Relaxed structures: IrAl3

Films of IrAl3 with (100) faces were cut to different thicknesses. Each has the bulk's composition, and bare surfaces. The in-plane lattice was held at the bulk's, and all atoms relaxed.

IrAl3 (P42/mnm), relaxed in r2SCAN:
{"group": "P4_2/mnm", "cell": {"a": 6.563, "c": 6.364}, "sites": [["Al", "4c", 0, 0.5, 0], ["Al", "8j", 0.1401, 0.8599, 0.2627], ["Ir", "4f", 0.1546, 0.1546, 0]]}

IrAl3 (P42/mnm), relaxed in PBEsol:
{"group": "P4_2/mnm", "cell": {"a": 6.535, "c": 6.412}, "sites": [["Al", "4c", 0, 0.5, 0], ["Al", "8j", 0.1435, 0.8565, 0.2577], ["Ir", "4f", 0.154, 0.154, 0]]}

IrAl3 (P42/mnm), relaxed in r2SCAN+D3(BJ):
{"group": "P4_2/mnm", "cell": {"a": 6.543, "c": 6.319}, "sites": [["Al", "4c", 0, 0.5, 0], ["Al", "8j", 0.1399, 0.8601, 0.2637], ["Ir", "4f", 0.1543, 0.1543, 0]]}

The (100) surface of IrAl3 (P42/mnm), 6.5 Å film, relaxed in r2SCAN:
16
Lattice="6.5621 0 0 0 6.3649 0 0 0 18.2786" pbc="T T F"
Ir 1.029 0 6.706
Al 5.679 1.828 6.732
Al 5.679 4.537 6.732
Al 3.371 0 7.123
Al 3.037 3.182 7.35
Ir 5.43 0 8.518
Al 1.011 1.42 8.64
Al 1.011 4.945 8.64
Al 4.292 1.763 9.639
Al 4.292 4.602 9.639
Ir 2.149 3.182 9.76
Al 6.318 0 10.928
Al 0.09 3.182 11.155
Al 2.398 1.355 11.546
Al 2.398 5.01 11.546
Ir 4.31 3.182 11.572

The (100) surface of IrAl3 (P42/mnm), 6.5 Å film, relaxed in PBEsol:
16
Lattice="6.5332 0 0 0 6.4157 0 0 0 18.2786" pbc="T T F"
Ir 1.014 0 6.725
Al 5.689 1.851 6.75
Al 5.689 4.565 6.75
Al 3.348 0 7.153
Al 2.95 3.208 7.325
Ir 5.403 0 8.514
Al 1.02 1.404 8.686
Al 1.02 5.012 8.686
Al 4.287 1.804 9.593
Al 4.287 4.612 9.593
Ir 2.136 3.208 9.764
Al 6.217 0 10.954
Al 0.082 3.208 11.125
Al 2.422 1.357 11.529
Al 2.422 5.058 11.529
Ir 4.28 3.208 11.554

The (100) surface of IrAl3 (P42/mnm), 6.5 Å film, relaxed in r2SCAN+D3(BJ):
16
Lattice="6.5428 0 0 0 6.3186 0 0 0 18.2786" pbc="T T F"
Ir 1.025 0 6.693
Al 5.656 1.808 6.715
Al 5.656 4.511 6.715
Al 3.365 0 7.123
Al 3.036 3.159 7.346
Ir 5.422 0 8.522
Al 1.005 1.417 8.629
Al 1.005 4.902 8.629
Al 4.276 1.743 9.65
Al 4.276 4.576 9.65
Ir 2.151 3.159 9.756
Al 6.308 0 10.933
Al 0.093 3.159 11.155
Al 2.385 1.352 11.564
Ir 4.297 3.159 11.586
Al 2.385 4.967 11.564

The (100) surface of IrAl3 (P42/mnm), 9.8 Å film, relaxed in r2SCAN:
24
Lattice="6.5621 0 0 0 6.3649 0 0 0 21.545" pbc="T T F"
Ir 0.979 0 6.644
Al 5.605 1.765 6.69
Al 5.605 4.6 6.69
Al 3.38 0 7.113
Al 3.285 3.182 7.343
Al 1.078 1.495 8.483
Al 1.078 4.87 8.483
Ir 5.513 0 8.621
Al 4.273 1.722 9.682
Al 4.273 4.643 9.682
Ir 2.234 3.182 9.758
Al 0 0 10.773
Al 0 3.182 10.773
Ir 4.328 3.182 11.787
Al 2.289 1.722 11.863
Al 2.289 4.643 11.863
Ir 1.049 0 12.924
Al 5.484 1.495 13.062
Al 5.484 4.87 13.062
Al 3.278 3.182 14.202
Al 3.183 0 14.432
Ir 5.583 0 14.901
Al 0.957 1.765 14.855
Al 0.957 4.6 14.855

The (100) surface of IrAl3 (P42/mnm), 9.8 Å film, relaxed in PBEsol:
24
Lattice="6.5332 0 0 0 6.4157 0 0 0 21.545" pbc="T T F"
Ir 0.987 0 6.663
Al 5.624 1.802 6.723
Al 5.624 4.614 6.723
Al 3.37 0 7.161
Al 3.249 3.208 7.352
Al 1.105 1.484 8.525
Al 1.105 4.932 8.525
Ir 5.491 0 8.599
Al 4.268 1.732 9.686
Al 4.268 4.683 9.686
Ir 2.241 3.208 9.766
Al 0 0 10.773
Al 0 3.208 10.773
Ir 4.292 3.208 11.779
Al 2.265 1.732 11.859
Al 2.265 4.683 11.859
Ir 1.042 0 12.946
Al 5.428 1.484 13.02
Al 5.428 4.932 13.02
Al 3.284 3.208 14.193
Al 3.163 0 14.384
Al 0.909 1.802 14.822
Al 0.909 4.614 14.822
Ir 5.546 0 14.882

The (100) surface of IrAl3 (P42/mnm), 9.8 Å film, relaxed in r2SCAN+D3(BJ):
24
Lattice="6.5428 0 0 0 6.3186 0 0 0 21.545" pbc="T T F"
Ir 0.977 0 6.634
Al 5.59 1.751 6.677
Al 5.59 4.568 6.677
Al 3.373 0 7.11
Al 3.266 3.159 7.338
Al 1.073 1.483 8.483
Al 1.073 4.835 8.483
Ir 5.502 0 8.619
Al 4.257 1.703 9.687
Al 4.257 4.616 9.687
Ir 2.229 3.159 9.759
Al 0 0 10.773
Al 0 3.159 10.773
Ir 4.314 3.159 11.786
Al 2.286 1.703 11.858
Al 2.286 4.616 11.858
Ir 1.041 0 12.926
Al 5.469 1.483 13.062
Al 5.469 4.835 13.062
Al 3.276 3.159 14.207
Al 3.169 0 14.435
Ir 5.565 0 14.911
Al 0.952 1.751 14.868
Al 0.952 4.568 14.868

The (100) surface of IrAl3 (P42/mnm), 13.1 Å film, relaxed in r2SCAN:
32
Lattice="6.5621 0 0 0 6.3649 0 0 0 24.8114" pbc="T T F"
Ir 1.071 0 6.63
Al 5.693 1.784 6.71
Al 5.693 4.581 6.71
Al 3.453 0 7.048
Al 3.282 3.182 7.424
Al 1.124 1.414 8.542
Al 1.124 4.951 8.542
Ir 5.544 0 8.559
Ir 2.184 3.182 9.731
Al 4.109 1.503 9.786
Al 4.109 4.862 9.786
Al 6.465 3.182 10.657
Al 6.429 0 10.848
Al 2.279 1.496 11.676
Ir 4.223 3.182 11.733
Al 2.279 4.869 11.676
Ir 0.941 0 13.079
Al 5.56 1.687 13.136
Al 5.56 4.678 13.136
Al 3.148 3.182 13.963
Al 3.184 0 14.155
Al 0.828 1.68 15.026
Al 0.828 4.685 15.026
Ir 5.465 0 15.08
Al 4.405 1.769 16.27
Ir 2.263 3.182 16.252
Al 4.405 4.596 16.27
Al 0.001 0 17.387
Al 0.172 3.182 17.764
Al 2.411 1.398 18.101
Al 2.411 4.967 18.101
Ir 4.352 3.182 18.182

The (100) surface of IrAl3 (P42/mnm), 13.1 Å film, relaxed in PBEsol:
32
Lattice="6.5332 0 0 0 6.4157 0 0 0 24.8114" pbc="T T F"
Ir 1.056 0 6.674
Al 5.714 1.832 6.784
Al 5.714 4.583 6.784
Al 3.428 0 7.103
Al 3.21 3.208 7.406
Ir 5.499 0 8.563
Al 1.159 1.377 8.621
Al 1.159 5.038 8.621
Al 4.115 1.572 9.754
Ir 2.178 3.208 9.751
Al 4.115 4.843 9.754
Al 6.429 3.208 10.654
Al 6.371 0 10.854
Al 2.229 1.548 11.701
Ir 4.193 3.208 11.736
Al 2.229 4.868 11.701
Ir 0.927 0 13.076
Al 5.496 1.66 13.111
Al 5.496 4.756 13.111
Al 3.104 3.208 13.958
Al 3.163 0 14.158
Ir 5.444 0 15.06
Al 0.849 1.636 15.058
Al 0.849 4.78 15.058
Al 4.425 1.83 16.19
Ir 2.233 3.208 16.248
Al 4.425 4.585 16.19
Al 6.476 0 17.406
Al 0.162 3.208 17.709
Al 2.447 1.376 18.028
Al 2.447 5.04 18.028
Ir 4.323 3.208 18.138

The (100) surface of IrAl3 (P42/mnm), 13.1 Å film, relaxed in r2SCAN+D3(BJ):
32
Lattice="6.5428 0 0 0 6.3186 0 0 0 24.8114" pbc="T T F"
Ir 1.067 0 6.625
Al 5.676 1.769 6.701
Al 5.676 4.549 6.701
Al 3.444 0 7.059
Al 3.273 3.159 7.431
Al 1.118 1.407 8.543
Al 1.118 4.912 8.543
Ir 5.534 0 8.564
Ir 2.181 3.159 9.737
Al 4.094 1.481 9.797
Al 4.094 4.837 9.797
Al 6.447 3.159 10.66
Al 6.408 0 10.854
Al 2.274 1.481 11.678
Ir 4.209 3.159 11.732
Al 2.274 4.838 11.678
Ir 0.938 0 13.079
Al 5.545 1.679 13.133
Al 5.545 4.64 13.133
Al 3.137 3.159 13.957
Al 3.175 0 14.151
Al 0.822 1.678 15.014
Al 0.822 4.64 15.014
Ir 5.452 0 15.074
Ir 2.263 3.159 16.248
Al 4.389 1.752 16.268
Al 4.389 4.566 16.268
Al 0.002 0 17.381
Al 0.173 3.159 17.753
Al 2.404 1.39 18.11
Al 2.404 4.929 18.11
Ir 4.338 3.159 18.187

The (100) surface of IrAl3 (P42/mnm), 16.3 Å film, relaxed in r2SCAN:
40
Lattice="6.5621 0 0 0 6.3649 0 0 0 28.0779" pbc="T T F"
Ir 0.857 0 6.627
Al 5.486 1.711 6.66
Al 5.486 4.654 6.66
Al 3.287 0 7.099
Al 3.236 3.182 7.311
Al 1.009 1.461 8.476
Al 1.009 4.904 8.476
Ir 5.459 0 8.666
Al 4.149 1.703 9.647
Al 4.149 4.662 9.647
Ir 2.138 3.182 9.717
Al 6.396 3.182 10.546
Al 6.409 0 10.857
Ir 4.222 3.182 11.749
Al 2.145 1.736 11.789
Al 2.145 4.629 11.789
Ir 1.007 0 13.02
Al 5.635 1.724 13.126
Al 5.635 4.641 13.126
Al 3.281 0 14.039
Al 3.281 3.182 14.039
Al 0.927 1.724 14.952
Al 0.927 4.641 14.952
Ir 5.555 0 15.058
Al 4.417 1.736 16.289
Ir 2.34 3.182 16.329
Al 4.417 4.629 16.289
Al 0.153 0 17.221
Al 0.166 3.182 17.532
Al 2.414 1.703 18.431
Ir 4.424 3.182 18.361
Al 2.414 4.662 18.431
Ir 1.103 0 19.412
Al 5.553 1.461 19.602
Al 5.553 4.904 19.602
Al 3.326 3.182 20.767
Al 3.276 0 20.979
Al 1.076 1.711 21.418
Al 1.076 4.654 21.418
Ir 5.705 0 21.451

The (100) surface of IrAl3 (P42/mnm), 16.3 Å film, relaxed in PBEsol:
40
Lattice="6.5332 0 0 0 6.4157 0 0 0 28.0779" pbc="T T F"
Ir 0.943 0 6.654
Al 5.601 1.783 6.733
Al 5.601 4.632 6.733
Al 3.348 0 7.135
Al 3.23 3.208 7.363
Ir 5.468 0 8.63
Al 1.109 1.409 8.561
Al 1.109 5.006 8.561
Al 4.134 1.654 9.713
Ir 2.17 3.208 9.736
Al 4.134 4.762 9.713
Al 6.388 3.208 10.543
Al 6.417 0 10.851
Al 2.153 1.72 11.785
Ir 4.209 3.208 11.754
Al 2.153 4.696 11.785
Ir 1.001 0 13.041
Al 5.611 1.72 13.104
Al 5.611 4.696 13.104
Al 3.267 0 14.039
Al 3.267 3.208 14.039
Ir 5.533 0 15.036
Al 0.922 1.72 14.973
Al 0.922 4.696 14.973
Al 4.381 1.72 16.293
Ir 2.324 3.208 16.324
Al 4.381 4.696 16.293
Al 0.116 0 17.227
Al 0.145 3.208 17.535
Ir 4.363 3.208 18.342
Al 2.399 1.654 18.365
Al 2.399 4.762 18.365
Ir 1.066 0 19.448
Al 5.424 1.409 19.517
Al 5.424 5.006 19.517
Al 3.303 3.208 20.715
Al 3.186 0 20.943
Al 0.932 1.783 21.344
Al 0.932 4.632 21.344
Ir 5.59 0 21.424

The (100) surface of IrAl3 (P42/mnm), 16.3 Å film, relaxed in r2SCAN+D3(BJ):
40
Lattice="6.5428 0 0 0 6.3186 0 0 0 28.0779" pbc="T T F"
Ir 0.873 0 6.628
Al 5.491 1.713 6.666
Al 5.491 4.606 6.666
Al 3.295 0 7.101
Al 3.221 3.159 7.321
Al 1.019 1.446 8.489
Al 1.019 4.873 8.489
Ir 5.454 0 8.664
Al 4.136 1.676 9.667
Ir 2.14 3.159 9.726
Al 4.136 4.642 9.667
Al 6.384 3.159 10.557
Al 6.396 0 10.861
Al 2.143 1.719 11.794
Ir 4.213 3.159 11.751
Al 2.143 4.6 11.794
Ir 1.003 0 13.027
Al 5.621 1.714 13.127
Al 5.621 4.605 13.127
Al 3.271 0 14.039
Al 3.271 3.159 14.039
Al 0.922 1.714 14.95
Al 0.922 4.605 14.95
Ir 5.54 0 15.051
Al 4.4 1.719 16.284
Ir 2.329 3.159 16.327
Al 4.4 4.6 16.284
Al 0.146 0 17.216
Al 0.158 3.159 17.521
Al 2.407 1.676 18.411
Ir 4.402 3.159 18.352
Al 2.407 4.642 18.411
Ir 1.089 0 19.414
Al 5.524 1.446 19.589
Al 5.524 4.873 19.589
Al 3.321 3.159 20.757
Al 3.248 0 20.976
Ir 5.67 0 21.45
Al 1.052 1.713 21.412
Al 1.052 4.606 21.412
